Relaxed structures from a DFT study of the aqueous equilibrium [Ce(NH3)(H2O)8]⁴⁺ ⇌ [Ce(NH3)(OH)(H2O)7]³⁺ + H⁺

They can include metastable forms and fragments. Learned potentials proposed many of the starting structures.

A dissolved species with 12 outer waters (1 Ce, 41 H, 1 N and 19 O atoms, charge +4, singlet), relaxed in B3LYP-D4 in a continuum of water:
62
pbc="F F F"
Ce 0.64 0.123 -0.233
N 1.815 -1.811 -1.365
H 1.624 -1.856 -2.371
H 1.525 -2.698 -0.947
H 2.825 -1.719 -1.239
O 2.662 1.021 -1.087
O -0.613 -0.389 1.729
O -1.175 1.719 -0.419
O 2.267 -0.901 1.205
O 1.206 1.986 1.279
O -0.944 -1.528 -0.818
O 0.166 0.611 -2.575
H 2.033 -1.765 1.637
H -1.779 -1.688 -0.307
H -1.256 2.339 0.349
H 2.5 1.812 -1.671
H 0.41 2.431 1.657
H 0.541 -0.02 -3.251
H -0.162 -0.524 2.604
H -2.071 1.326 -0.539
H 3.371 1.254 -0.419
H 2.58 -0.315 1.935
H -1.125 -1.806 -1.758
H -0.807 0.649 -2.779
H 1.763 1.715 2.049
H -1.477 0.068 1.908
O -1.22 3.05 1.935
H -1.516 3.958 2.099
H -1.925 2.448 2.265
O -2.927 0.934 2.176
H -3.563 0.597 2.826
H -3.377 0.898 1.308
O 1.626 -3.103 2.632
H 0.944 -3.707 2.295
H 2.365 -3.672 2.899
O -3.345 -1.972 0.329
H -3.779 -2.778 0.004
H -3.416 -2.009 1.297
O 1.804 2.883 -2.817
H 1.443 3.69 -2.417
H 1.044 2.267 -2.884
O 2.634 0.827 3.274
H 1.986 0.291 3.791
H 3.353 1.069 3.877
O 0.692 -0.907 4.036
H 1.02 -1.793 3.762
H 0.192 -1.038 4.856
O -1.542 -2.103 -3.372
H -2.054 -1.266 -3.478
H -2.155 -2.83 -3.564
O 0.922 -1.325 -4.255
H 1.051 -1.144 -5.198
H 0.04 -1.756 -4.173
O 4.53 1.528 0.734
H 4.099 1.483 1.604
H 4.908 2.42 0.688
O -2.477 0.436 -3.178
H -2.899 1.015 -3.831
H -3.011 0.51 -2.354
O -3.666 0.558 -0.645
H -4.572 0.892 -0.724
H -3.729 -0.388 -0.37

A dissolved species (1 Ce, 16 H, 1 N and 7 O atoms, charge +3, singlet), relaxed in B3LYP-D4 in a continuum of water:
25
pbc="F F F"
Ce -0.017 -0.235 -0.246
N -1.275 1.633 -1.391
H -1.776 2.228 -0.725
H -0.639 2.233 -1.923
H -1.967 1.259 -2.046
O 0.055 -2.563 0.674
O 0.859 2.022 0.518
O -0.558 -1.41 -1.819
O -2.396 -0.536 0.348
O 1.538 0.601 -2.001
O -0.349 0.004 2.227
O 2.283 -0.709 0.554
H -2.815 0.087 0.965
H 1.64 1.936 1.09
H 1.932 -0.076 -2.576
H -0.676 -0.765 2.722
H 2.382 -1.014 1.471
H 0.243 -2.648 1.623
H -0.537 -2.347 -2.079
H 2.271 1.171 -1.713
H 0.229 2.564 1.023
H 2.945 -0.009 0.429
H -0.741 -3.094 0.512
H 0.406 0.349 2.733
H -3.035 -0.682 -0.369

A dissolved species (1 Ce, 18 H, 1 N and 8 O atoms, charge +3, singlet), relaxed in B3LYP-D4 in a continuum of water:
28
pbc="F F F"
Ce 0.212 0.165 0.07
N 1.986 -1.459 -0.722
H 2.362 -1.981 0.072
H 1.602 -2.142 -1.381
H 2.767 -0.989 -1.185
O -1.295 -0.812 -1.716
O 1.886 1.36 0.236
O 1.021 0.711 -2.311
O -0.398 -2.287 0.597
O -1.045 2.122 -0.858
O 1.199 -0.694 2.203
O -0.277 1.927 1.859
O -2.095 0.003 1.142
H -2.163 -1.121 -1.409
H -1.475 -0.253 -2.49
H 2.538 1.559 -0.457
H 0.657 1.559 -2.615
H 0.828 0.078 -3.021
H -0.967 -2.404 1.375
H -0.84 -2.769 -0.121
H -1.352 2.716 -0.152
H -1.83 1.907 -1.388
H 0.62 -1.197 2.799
H 1.598 0.004 2.748
H -0.779 1.632 2.637
H 0.533 2.334 2.207
H -2.652 0.788 1.01
H -2.64 -0.754 0.87

A dissolved species (1 Ce, 20 H, 1 N and 9 O atoms, charge +3, singlet), relaxed in B3LYP-D4 in a continuum of water:
31
pbc="F F F"
Ce -0.079 -0.131 -0.309
N -0.845 0.076 2.149
H -1.558 0.8 2.27
H -1.257 -0.804 2.466
H -0.073 0.301 2.78
O -0.321 2.344 0.385
O 0.779 -2.105 1.199
O -0.418 -1.162 -2.071
O 1.993 0.542 1.1
O -2.553 0.421 -0.209
O 1.572 1.437 -1.472
O 2.121 -1.412 -1.006
O -1.713 -2.053 0.295
O -0.967 1.483 -2.198
H -0.401 2.635 1.306
H 0.441 2.827 0.025
H 1.06 -1.998 2.122
H 1.554 -2.446 0.721
H -0.216 -2.111 -2.158
H 2.021 1.488 1.315
H 2.147 0.079 1.938
H -3.104 -0.048 0.437
H -2.773 1.363 -0.121
H 1.259 1.632 -2.371
H 2.493 1.147 -1.555
H 2.928 -0.987 -0.671
H 2.241 -1.485 -1.966
H -1.132 -2.757 0.633
H -2.158 -2.424 -0.484
H -1.674 1.05 -2.702
H -1.363 2.297 -1.845

A dissolved species (1 Ce, 18 H, 1 N and 8 O atoms, charge +3, singlet), relaxed in B3LYP-D4 in a continuum of water:
28
pbc="F F F"
Ce -0.144 0.189 0.144
N -1.214 1.146 -1.961
H -2.055 1.677 -1.727
H -0.582 1.773 -2.465
H -1.495 0.407 -2.612
O -1.485 1.547 0.913
O -0.715 -0.976 2.295
O 1.27 2.09 -0.656
O -2.429 -0.819 -0.308
O 0.067 -2.351 -0.012
O 1.081 -0.473 -2.035
O 1.04 1.486 2.028
O 2.199 -0.622 0.736
H -2.445 1.627 0.788
H -0.068 -1.639 2.59
H -0.824 -0.367 3.044
H 1.824 2.426 0.068
H 1.871 1.888 -1.392
H -2.402 -1.595 -0.892
H -2.832 -1.137 0.517
H -0.691 -2.848 0.336
H 0.211 -2.689 -0.911
H 1.864 -1.021 -1.864
H 0.568 -0.964 -2.698
H 1.641 0.949 2.57
H 0.425 1.908 2.649
H 2.385 -1.53 0.447
H 2.935 -0.081 0.404

A dissolved species (1 Ce, 16 H, 1 N and 7 O atoms, charge +3, singlet), relaxed in B3LYP-D4 in a continuum of water:
25
pbc="F F F"
Ce -0.043 -0.009 -0.305
N 0.639 -2.451 -0.265
H 0.856 -2.801 0.672
H -0.107 -3.038 -0.647
H 1.468 -2.596 -0.847
O -0.594 1.521 1.649
O 2.306 0.079 -1.041
O 0.35 2.306 -1.092
O -2.311 0.888 -0.747
O -0.361 -0.627 -2.226
O 1.389 -0.423 1.7
O -1.647 -1.316 1.064
H -1.153 1.125 2.338
H -1.026 2.357 1.406
H 2.463 0.335 -1.965
H 2.941 0.585 -0.506
H -0.368 2.941 -0.928
H 1.165 2.738 -0.788
H -2.64 1.611 -0.187
H -2.53 1.129 -1.662
H -0.817 -1.371 -2.656
H 2.279 -0.794 1.579
H 1.501 0.367 2.256
H -2.454 -0.838 1.319
H -1.307 -1.718 1.881

A dissolved species (1 Ce, 14 H, 1 N and 6 O atoms, charge +3, singlet), relaxed in B3LYP-D4 in a continuum of water:
22
pbc="F F F"
Ce -0.085 -0.081 0.272
N -1.653 -1.925 -0.426
H -1.676 -2.058 -1.442
H -1.379 -2.817 -0.006
H -2.61 -1.724 -0.123
O -0.363 2.183 1.198
O 1.162 0.877 -1.626
O -1.901 0.925 -1.006
O 1.245 -1.969 -0.547
O 2.12 0.233 1.306
O -0.682 -0.674 2.119
H -1.521 -0.468 2.572
H 2.145 0.423 2.258
H 1.141 -2.264 -1.467
H 1.069 1.836 -1.759
H -0.005 2.34 2.087
H -2.002 1.891 -0.946
H -2 0.7 -1.947
H 2.116 0.689 -1.66
H 2.203 -1.901 -0.391
H -0.059 2.926 0.649
H 2.736 0.858 0.886

A dissolved species (1 Ce, 16 H, 1 N and 7 O atoms, charge +3, singlet), relaxed in B3LYP-D4 in a continuum of water:
25
pbc="F F F"
Ce -0.042 -0.006 -0.286
N 0.645 -2.448 -0.266
H 0.836 -2.81 0.672
H -0.086 -3.035 -0.677
H 1.492 -2.581 -0.824
O -0.606 1.476 1.701
O 2.279 0.05 -1.146
O 0.372 2.32 -1.033
O -2.298 0.932 -0.715
O -0.429 -0.602 -2.202
O 1.456 -0.406 1.663
O -1.663 -1.339 1.032
H -1.012 2.33 1.48
H -1.188 1.069 2.364
H 2.39 0.323 -2.072
H 2.94 0.545 -0.635
H -0.314 2.969 -0.805
H 1.218 2.716 -0.762
H -2.615 1.654 -0.148
H -2.5 1.191 -1.628
H -0.961 -1.311 -2.603
H 2.348 -0.766 1.525
H 1.562 0.369 2.24
H -2.474 -0.866 1.284
H -1.348 -1.778 1.84

A dissolved species (1 Ce, 16 H, 1 N and 7 O atoms, charge +3, singlet), relaxed in B3LYP-D4 in a continuum of water:
25
pbc="F F F"
Ce -0.12 -0.091 -0.268
N 0.743 -2.463 -0.029
H 0.772 -2.784 0.943
H 0.149 -3.112 -0.55
H 1.691 -2.544 -0.408
O -0.919 1.339 1.671
O 2.135 -0.039 -1.304
O 0.32 2.247 -0.956
O -2.344 0.917 -0.751
O -0.579 -0.762 -2.139
O 1.557 -0.167 1.589
O -1.776 -1.498 0.917
H -0.387 2.134 1.84
H -0.981 0.878 2.524
H 2.171 0.174 -2.251
H 2.812 0.511 -0.876
H -0.29 2.931 -0.632
H 1.217 2.591 -0.81
H -2.604 1.68 -0.21
H -2.557 1.146 -1.671
H -0.918 -0.34 -2.948
H 2.464 -0.46 1.403
H 1.639 0.651 2.107
H -2.647 -1.078 1.023
H -1.546 -1.863 1.788

A dissolved species with 12 outer waters (1 Ce, 40 H, 1 N and 19 O atoms, charge +3, singlet), relaxed in B3LYP-D4 in a continuum of water:
61
pbc="F F F"
Ce 0.295 -1.052 -1.466
N -0.762 0.643 -3.094
H -0.309 1.558 -3.058
H -0.67 0.291 -4.048
H -1.759 0.787 -2.911
O 0.192 -3.389 -0.612
O 0.565 1.359 -0.695
O -0.201 -2.231 -3.082
O -2.132 -1.262 -0.873
O 1.992 -0.276 -3.125
O 0.062 -0.886 1.054
O 2.536 -1.569 -0.631
H -2.226 -1.356 0.089
H 1.051 1.412 0.144
H 2.757 -0.871 -3.183
H -0.003 -1.759 1.506
H 2.614 -2.013 0.247
H 0.204 -3.532 0.366
H -0.908 -2.911 -3.01
H 2.357 0.622 -2.914
H -0.316 1.813 -0.514
H 3.096 -0.754 -0.544
H -0.615 -3.829 -0.956
H 0.894 -0.473 1.418
H -2.712 -0.48 -1.124
O 3.896 0.741 -0.175
H 3.648 1.368 -0.893
H 4.864 0.756 -0.123
O -1.547 1.061 2.217
H -1.1 0.274 1.831
H -2.309 0.725 2.746
O -1.776 2.419 -0.095
H -1.797 3.4 0.018
H -1.809 2.022 0.813
O 2.7 2.155 -2.208
H 1.834 2.205 -1.747
H 2.826 2.993 -2.678
O 2.867 -2.405 2.003
H 2.776 -1.467 2.282
H 3.732 -2.702 2.323
O -3.463 0.914 -1.563
H -2.965 1.577 -1.018
H -4.395 1 -1.311
O -3.713 0.22 3.697
H -4.395 -0.217 3.163
H -3.498 -0.426 4.389
O -1.834 5.157 0.15
H -0.972 5.557 -0.049
H -2.039 5.461 1.048
O 2.267 0.299 2.058
H 1.847 1.086 2.487
H 2.869 0.624 1.354
O 0.366 -3.395 2.076
H 1.321 -3.225 2.257
H 0.02 -3.95 2.791
O 0.737 2.263 3.194
H -0.136 1.903 2.906
H 0.798 3.137 2.779
O -2.169 -3.861 -1.98
H -2.91 -4.469 -2.123
H -2.543 -3.039 -1.604

A dissolved species with 12 outer waters (1 Ce, 40 H, 1 N and 19 O atoms, charge +3, singlet), relaxed in B3LYP-D4 in a continuum of water:
61
pbc="F F F"
Ce -0.158 -0.614 -0.991
N -1.499 1.015 -2.439
H -2.077 1.651 -1.881
H -0.875 1.586 -3.012
H -2.121 0.506 -3.07
O -0.052 -2.94 -0.069
O 0.111 1.788 -0.226
O -0.537 -1.853 -2.605
O -2.537 -0.964 -0.537
O 1.383 0.354 -2.659
O -0.441 -0.448 1.522
O 2.136 -1.073 -0.204
H -2.88 -0.354 0.173
H 0.587 1.86 0.616
H 2.092 -0.309 -2.851
H -0.49 -1.326 1.933
H 2.196 -1.711 0.554
H 0.542 -3.044 0.709
H -0.604 -2.822 -2.583
H 1.846 1.177 -2.356
H -0.764 2.257 -0.085
H 2.648 -0.261 0.064
H -0.944 -3.288 0.187
H 0.327 0.023 1.972
H -3.18 -0.948 -1.299
O -2.995 0.679 1.511
H -2.119 0.367 1.82
H -3.646 0.51 2.235
O 2.258 -1.503 4.141
H 3.13 -1.587 4.558
H 1.621 -1.693 4.849
O 2.428 2.6 -1.558
H 2.745 3.427 -1.996
H 1.548 2.784 -1.179
O -2.634 -3.577 0.416
H -2.894 -3.623 1.349
H -2.792 -2.644 0.149
O 1.587 0.788 2.686
H 1.931 0.056 3.245
H 2.277 0.952 2.007
O -4.899 0.262 3.432
H -4.656 0.571 4.319
H -5.135 -0.671 3.556
O 3.432 4.834 -2.779
H 3.337 5.646 -2.256
H 3.015 5.043 -3.63
O 1.984 -2.89 1.784
H 2.603 -3.636 1.791
H 2.065 -2.459 2.669
O 3.377 1.176 0.547
H 3.171 1.791 -0.201
H 4.341 1.176 0.646
O 3.183 -1.696 -2.718
H 4.126 -1.491 -2.806
H 2.998 -1.656 -1.754
O -2.312 2.825 0.02
H -2.416 3.685 0.453
H -2.692 2.156 0.644
O -4.249 -1.021 -2.596
H -3.792 -1.287 -3.41
H -4.637 -0.156 -2.806

A dissolved species with 12 outer waters (1 Ce, 42 H, 1 N and 20 O atoms, charge +3, singlet), relaxed in B3LYP-D4 in a continuum of water:
64
pbc="F F F"
Ce -0.503 0.908 -0.971
N -2.14 1.637 -2.839
H -1.938 2.566 -3.214
H -2.174 0.99 -3.629
H -3.074 1.67 -2.429
O -1.677 2.405 -0.167
O -1.027 0.211 1.436
O 0.46 2.735 -2.376
O -2.471 -0.56 -1.179
O 0.244 -1.445 -0.51
O -0.037 -0.316 -3.223
O 1.124 2.08 0.519
O 2.053 0.369 -1.591
H -1.813 2.619 0.785
H -0.238 -0.174 1.908
H -1.319 0.985 1.973
H 1.402 2.926 -2.166
H 0.451 2.52 -3.344
H -2.336 -1.269 -1.858
H -2.785 -1 -0.355
H -0.286 -2.119 -0.015
H 1.153 -1.499 -0.139
H 0.868 -0.627 -3.047
H -0.611 -1.123 -3.279
H 2.012 1.693 0.522
H 0.971 2.404 1.444
H 2.485 -0.128 -0.862
H 2.584 1.184 -1.719
O -1.077 -3.411 0.833
H -1.893 -2.928 1.098
H -0.556 -3.528 1.658
O -3.043 -1.582 1.292
H -2.385 -0.893 1.559
H -3.839 -1.438 1.826
O 0.434 -3.463 3.193
H 1.185 -4.077 3.231
H -0.089 -3.661 3.987
O -1.103 -4.568 -1.666
H -0.213 -4.893 -1.869
H -1.052 -4.238 -0.737
O -1.789 -2.371 -3.074
H -1.521 -3.213 -2.613
H -2.382 -2.628 -3.796
O 2.766 -1.125 0.598
H 3.372 -1.871 0.721
H 2.298 -0.991 1.463
O 1.117 -0.816 2.706
H 1.361 -0.281 3.493
H 0.905 -1.725 3.016
O 0.29 1.832 -4.945
H 0.178 0.939 -4.55
H 1.124 1.791 -5.438
O 3.181 2.893 -1.917
H 3.544 3.351 -1.143
H 3.746 3.152 -2.662
O 0.841 2.961 3.073
H 1.263 3.81 3.271
H 1.218 2.308 3.713
O -1.774 2.57 2.577
H -2.427 2.734 3.272
H -0.892 2.851 2.923
O 1.784 0.968 4.718
H 2.728 1.006 4.943
H 1.327 0.89 5.571
